Relaxed structures from a DFT study of interstitial H in amorphous In-Ga-Zn oxide (In:Ga:Zn = 2:2:1)

They can include metastable forms and reference structures, such as a clean host or a free molecule. Learned potentials proposed many of the starting structures, and made any amorphous part.

A periodic cell (Ga28HIn28O98Zn14, charge -1), relaxed in HSE06:
169
Lattice="13.0712 0 0 0 13.0712 0 0 0 13.0712" pbc="T T T"
O 12.692 6.266 0.079
O 7.277 12.637 0.105
O 1.272 3.932 0.152
Ga 1.456 5.808 0.373
O 7.733 7.252 0.421
Ga 11.116 10.46 0.423
Ga 7.348 5.446 0.529
O 8.757 4.226 0.641
In 10.81 5.113 0.597
O 3.354 5.512 0.668
O 1.53 12.183 0.721
O 7.187 10.101 0.839
In 11.036 1.019 0.973
In 6.074 8.425 1.034
O 12.458 9.326 1.01
Ga 1.048 10.352 1.092
O 6.538 1.987 1.244
O 11.527 3.27 1.228
O 4.437 10.006 1.153
O 10.33 11.927 1.2
O 4.453 0.056 1.266
O 3.968 3.108 1.388
In 5.92 11.637 1.532
Ga 4.886 1.688 1.99
In 12.563 7.565 2.029
Zn 4.551 4.888 2.068
O 6.492 5.199 2.144
O 1.149 6.369 2.203
O 10.838 6.465 2.245
O 9.487 1.307 2.345
In 8.175 2.833 2.258
Ga 0.835 12.902 2.35
O 12.499 1.002 2.577
O 2.047 9.678 2.561
O 0.025 11.285 2.6
In 12.789 3.05 2.752
O 5.187 8.133 2.855
In 9.15 12.392 2.875
Ga 3.898 9.574 2.957
O 7.165 12.107 3.187
O 1.569 3.633 3.298
O 2.039 0.408 3.59
Ga 1.933 5.442 3.572
O 3.721 5.565 3.663
O 4.483 1.607 3.775
O 9.397 4.408 3.776
Ga 0.747 10.134 3.842
O 4.775 11.157 3.755
Ga 10.07 6.157 3.853
O 7.101 3.044 4.035
O 12.725 8.655 4
Zn 2.661 2.269 4.117
In 7.274 5.115 4.116
Zn 3.827 12.824 4.151
O 8.45 6.923 4.273
O 10.377 12.145 4.476
O 12.037 3.605 4.59
In 4.553 7.174 4.641
O 3.447 8.897 4.697
Zn 11.603 0.527 4.929
Ga 6.418 11.495 4.878
Zn 5.986 1.881 5.081
Ga 10.287 3.462 5.159
O 11.167 6.666 5.215
O 1.293 5.682 5.255
O 5.866 5.725 5.412
O 7.851 10.407 5.389
O 1.246 10.927 5.356
O 10.036 1.708 5.485
Ga 11.824 8.366 5.559
O 6.093 0.052 5.729
Zn 0.522 3.792 5.713
In 1.043 -0.001 5.815
In 8.505 8.331 5.801
O 10.321 9.337 5.932
O 1.995 2.487 5.984
In 3.224 10.485 6.002
O 3.226 12.652 6.081
In 9.636 11.328 6.209
O 6.534 8.104 6.408
O 5.309 10.772 6.647
O 4.95 2.517 6.667
O 9.955 4.474 6.676
O 3.995 6.977 6.902
In 2.084 5.892 7.081
Ga 5.815 6.539 7.096
In 11.373 5.959 7.197
Ga 3.236 2.704 7.341
O 12.454 7.844 7.276
O 0.029 4.708 7.385
O 11.509 11.852 7.389
In 9.438 1.57 7.493
In 4.873 12.913 7.489
Ga 6.296 9.545 7.55
H 12.129 11.143 7.623
O 8.897 12.651 7.585
O 2.441 9.774 7.728
Zn 6.043 3.594 7.76
O 9.125 7.118 7.755
O 7.907 2.923 7.875
O 11.511 1.821 7.966
O 0.976 12.914 8.11
O 2.877 4.308 8.175
O 6.606 5.407 8.213
O 8.004 9.861 8.211
Ga 12.266 0.2 8.402
In 8.715 4.971 8.383
In 3.462 8.315 8.672
O 3.416 1.534 8.763
In 12.348 3.531 8.927
O 2.054 6.836 8.909
O 5.484 8.535 8.91
Ga 12.418 8.724 8.906
Ga 8.989 8.477 9.034
O 10.938 5.228 9.148
Zn 7.963 11.723 9.052
O 3.985 11.855 9.121
O 6.403 13.027 9.078
O 13.03 10.393 9.239
In 1.971 11.109 9.285
O 10.654 9.12 9.415
Zn 7.203 1.705 9.489
Zn 1.769 1.005 9.571
O 9.24 1.634 9.749
O 5.713 3.115 9.671
O 0.269 2.093 10.056
In 2.267 5.137 10.092
O 11.729 12.863 10.161
Zn 11.227 10.758 10.335
O 8.308 4.607 10.404
Zn 4.175 2.215 10.501
O 0.319 4.683 10.471
O 12.903 7.824 10.475
O 2.743 9.258 10.46
Ga 5.247 12.08 10.482
O 9.295 11.723 10.634
Ga 10.031 0.33 10.747
O 8.112 8.203 10.667
Zn 6.233 8.847 10.681
O 6.625 10.795 10.722
Ga 6.592 4.124 10.903
O 1.609 12.537 10.9
In 11.863 6.048 11.011
O 3.711 4.296 11.284
Ga 1.424 8.255 11.307
O 5.163 0.667 11.489
In 9.335 3.125 11.497
O 7.316 2.474 11.639
O 11.198 3.99 11.742
Ga 13.014 12.679 11.653
O 2.157 6.629 11.789
O 4.127 11.339 11.882
O 2.788 1.887 11.988
In 13.052 2.942 11.96
O 12.111 11.14 12.091
O 6.104 5.255 12.243
Zn 4.29 6.223 12.219
O 10.184 6.524 12.174
O 4.962 8.204 12.179
O 9.918 1.261 12.307
Ga 9.016 7.882 12.266
In 8.116 10.992 12.259
Ga 3.687 9.661 12.422
Ga 6.572 1.136 12.647
In 3.133 13.007 12.625
O 9.697 9.568 12.669
O 12.731 1.027 12.752
O 1.878 9.303 12.836
Ga 3.069 3.52 12.919

A periodic cell (Ga28In28O98Zn14), relaxed in r2SCAN:
168
Lattice="13.0712 0 0 0 13.0712 0 0 0 13.0712" pbc="T T T"
O 12.724 6.307 0.126
O 1.317 3.964 0.227
O 7.37 12.665 0.183
Ga 1.498 5.842 0.425
Ga 11.13 10.488 0.35
Ga 7.382 5.449 0.544
O 7.759 7.257 0.47
O 8.801 4.23 0.642
In 10.834 5.131 0.624
O 3.406 5.536 0.721
O 7.161 10.102 0.782
O 1.534 12.207 0.924
In 11.019 0.972 0.965
O 12.459 9.372 0.987
In 6.083 8.402 1.1
O 10.262 11.941 1.087
O 11.624 3.239 1.18
O 4.398 9.939 1.236
Ga 1.037 10.376 1.155
O 6.527 1.96 1.299
In 5.79 11.606 1.339
O 4.346 0.053 1.362
O 3.967 3.11 1.462
In 12.592 7.6 2.047
Ga 4.879 1.677 2.051
Zn 4.598 4.881 2.109
O 6.551 5.125 2.172
O 9.424 1.313 2.276
In 8.146 2.897 2.294
O 1.176 6.368 2.262
O 10.865 6.47 2.279
Ga 0.737 12.879 2.517
O 1.998 9.631 2.603
In 8.842 12.387 2.58
O 13.019 11.261 2.727
O 12.351 0.963 2.803
In 12.757 3.045 2.819
O 5.188 8.07 2.926
Ga 3.841 9.466 3.018
O 6.897 12.058 3.111
O 1.559 3.582 3.362
Ga 1.952 5.402 3.611
O 3.75 5.459 3.733
O 4.436 1.558 3.843
O 9.389 4.412 3.766
O 1.871 0.407 3.851
Ga 10.038 6.184 3.86
Ga 0.755 10.114 3.924
O 12.724 8.643 4.041
O 4.567 11.047 4
O 7.051 3.025 4.081
Zn 3.757 12.799 4.137
Zn 2.661 2.281 4.225
In 7.25 5.095 4.201
O 10.074 12.131 4.218
O 8.404 6.918 4.286
Zn 11.202 0.562 4.652
O 12.011 3.504 4.688
In 4.554 7.093 4.728
O 3.336 8.74 4.73
Ga 6.32 11.457 4.868
Zn 5.999 1.824 5.131
Ga 10.229 3.494 5.196
O 11.107 6.698 5.25
O 1.287 5.591 5.294
O 7.748 10.336 5.317
O 9.817 1.755 5.437
O 1.343 10.948 5.387
O 5.858 5.646 5.553
Ga 11.792 8.394 5.586
O 6.246 0.019 5.786
Zn 0.486 3.757 5.822
In 8.489 8.291 5.854
O 10.294 9.393 5.935
In 3.329 10.419 5.981
In 9.463 11.34 5.986
In 1.287 13.013 6.011
O 1.894 2.32 6.1
O 3.363 12.648 6.146
O 12.27 0.01 6.23
O 6.495 8.084 6.447
O 4.913 2.433 6.721
O 9.917 4.521 6.693
O 5.343 10.772 6.73
O 3.974 6.97 6.978
In 2.027 5.92 7.138
In 11.362 5.986 7.234
Ga 5.792 6.543 7.216
O 12.485 7.864 7.272
Ga 3.203 2.661 7.424
In 9.439 1.605 7.495
O 0.031 4.741 7.459
In 4.962 12.905 7.545
Ga 6.302 9.522 7.616
O 9.379 12.55 7.642
O 7.862 2.934 7.841
Zn 5.997 3.595 7.761
O 9.105 7.141 7.757
O 2.501 9.816 7.756
O 11.484 2.025 7.997
Ga 12.305 0.369 8.114
O 2.851 4.297 8.197
O 8.029 9.881 8.193
O 1.041 12.993 8.191
O 6.559 5.389 8.333
In 8.689 4.981 8.407
In 3.471 8.33 8.728
O 3.411 1.537 8.871
Ga 12.471 8.778 8.887
O 2.033 6.866 8.978
O 5.518 8.482 8.967
Ga 9.014 8.502 9.048
Zn 8.079 11.732 8.99
In 12.34 3.605 9.069
O 6.534 12.998 9.063
O 10.924 5.31 9.197
O 4.04 11.876 9.212
O 0.005 10.438 9.258
In 1.997 11.164 9.301
O 10.685 9.152 9.37
Zn 7.195 1.723 9.499
Zn 1.762 1.093 9.703
O 9.2 1.656 9.705
O 5.724 3.094 9.699
O 11.734 12.881 9.904
In 2.299 5.149 10.144
O 0.224 2.096 10.214
Zn 11.262 10.802 10.243
O 8.316 4.629 10.43
O 12.915 7.898 10.499
O 2.794 9.299 10.53
Ga 10.072 0.351 10.627
Zn 4.213 2.206 10.575
O 0.343 4.731 10.557
O 9.324 11.74 10.591
Ga 5.294 12.074 10.562
O 8.128 8.208 10.671
Zn 6.248 8.836 10.745
O 6.639 10.778 10.764
Ga 6.591 4.15 10.913
In 11.883 6.128 11.044
O 1.615 12.559 10.97
O 3.754 4.309 11.333
Ga 1.432 8.293 11.347
O 5.249 0.666 11.521
In 9.35 3.15 11.525
Ga 12.938 12.793 11.508
O 7.342 2.518 11.696
O 11.205 4.043 11.755
O 2.186 6.67 11.843
O 2.828 1.897 12.038
O 12.056 11.252 12.011
In 13.02 2.977 12.117
O 4.219 11.372 12.06
O 10.027 1.266 12.211
O 10.198 6.55 12.215
O 4.979 8.208 12.219
In 8.174 11.014 12.241
O 6.123 5.276 12.27
Zn 4.32 6.248 12.258
Ga 9.014 7.891 12.282
Ga 3.686 9.654 12.437
O 9.713 9.569 12.649
Ga 6.633 1.161 12.684
In 3.041 13.005 12.697
O 12.772 0.989 12.828
O 1.87 9.354 12.874
Ga 3.106 3.536 12.971
